Relaxed structures from a DFT study of gaseous GaH(OtBu); name: (tert-butoxo)hydridogallium

They can include metastable forms and fragments. An ion may have rearranged or come apart. Learned potentials proposed many of the starting structures.

The neutral form of GaH(OtBu) (4 C, 1 Ga, 10 H and 1 O atoms, doublet), relaxed in ωB97X-D3(BJ):
16
pbc="F F F"
Ga 1.239 -1.134 2.2
H 0.958 -1.227 3.771
C -1.406 0.885 -0.245
C -0.12 0.078 -0.048
C 1.099 0.908 -0.465
C -0.181 -1.227 -0.849
O -0.043 -0.217 1.345
H -1.545 1.159 -1.303
H -1.369 1.807 0.356
H -2.275 0.296 0.084
H 1.04 1.202 -1.525
H 2.026 0.327 -0.324
H 1.162 1.82 0.147
H -0.298 -1.031 -1.927
H 0.745 -1.809 -0.707
H -1.032 -1.838 -0.51

The cation of GaH(OtBu) (4 C, 1 Ga, 10 H and 1 O atoms, charge +1, singlet), relaxed in ωB97X-D3(BJ):
16
pbc="F F F"
Ga -0.553 -0.537 2.372
H -0.523 -0.26 3.859
C 0.97 -0.986 -0.96
C -0.077 -0.161 -0.227
C -1.176 0.344 -1.15
C 0.555 0.976 0.583
O -0.722 -1.061 0.757
H 0.494 -1.846 -1.452
H 1.74 -1.361 -0.267
H 1.463 -0.374 -1.73
H -1.671 -0.504 -1.645
H -1.935 0.916 -0.594
H -0.748 0.997 -1.926
H 1.073 1.725 -0.035
H 1.334 0.584 1.276
H -0.223 1.549 1.137

The anion of GaH(OtBu) (4 C, 1 Ga, 10 H and 1 O atoms, charge -1, singlet), relaxed in ωB97X-D3(BJ):
16
pbc="F F F"
Ga 2.275 1.556 -1.208
H 0.941 2.66 -0.986
C -0.918 0.105 -1.061
C 0.15 -0.222 -0.001
C 0.031 -1.705 0.399
C -0.076 0.659 1.242
O 1.436 -0.025 -0.519
H -0.816 1.159 -1.363
H -0.763 -0.531 -1.949
H -1.943 -0.063 -0.682
H 0.205 -2.341 -0.485
H -0.962 -1.944 0.82
H 0.803 -1.948 1.148
H 0.683 0.419 2.005
H -1.079 0.506 1.682
H 0.034 1.717 0.958

The neutral form of Ga(OtBu) (4 C, 1 Ga, 9 H and 1 O atoms, singlet), relaxed in ωB97X-D3(BJ):
15
pbc="F F F"
Ga 1.776 1.191 2.348
C 0.191 -1.504 -0.115
C 0.186 0.019 0.047
C 0.282 0.702 -1.321
C -1.083 0.472 0.78
O 1.329 0.385 0.803
H 1.121 -1.826 -0.607
H 0.137 -1.991 0.871
H -0.664 -1.845 -0.721
H 0.293 1.797 -1.199
H -0.57 0.43 -1.965
H 1.213 0.403 -1.825
H -1.142 -0.004 1.772
H -1.076 1.567 0.915
H -1.993 0.204 0.219

The cation of Ga(OtBu) (4 C, 1 Ga, 9 H and 1 O atoms, charge +1, doublet), relaxed in ωB97X-D3(BJ):
15
pbc="F F F"
Ga 2.614 0.503 1.124
C 0.303 -1.41 0.084
C 0.034 0.089 0.167
C 0.39 0.826 -1.119
C -1.422 0.379 0.602
O 0.799 0.647 1.259
H 1.361 -1.595 -0.196
H 0.1 -1.902 1.046
H -0.32 -1.88 -0.69
H 0.248 1.911 -1.006
H -0.228 0.476 -1.958
H 1.447 0.63 -1.393
H -1.649 -0.119 1.555
H -1.587 1.46 0.705
H -2.089 -0.015 -0.179
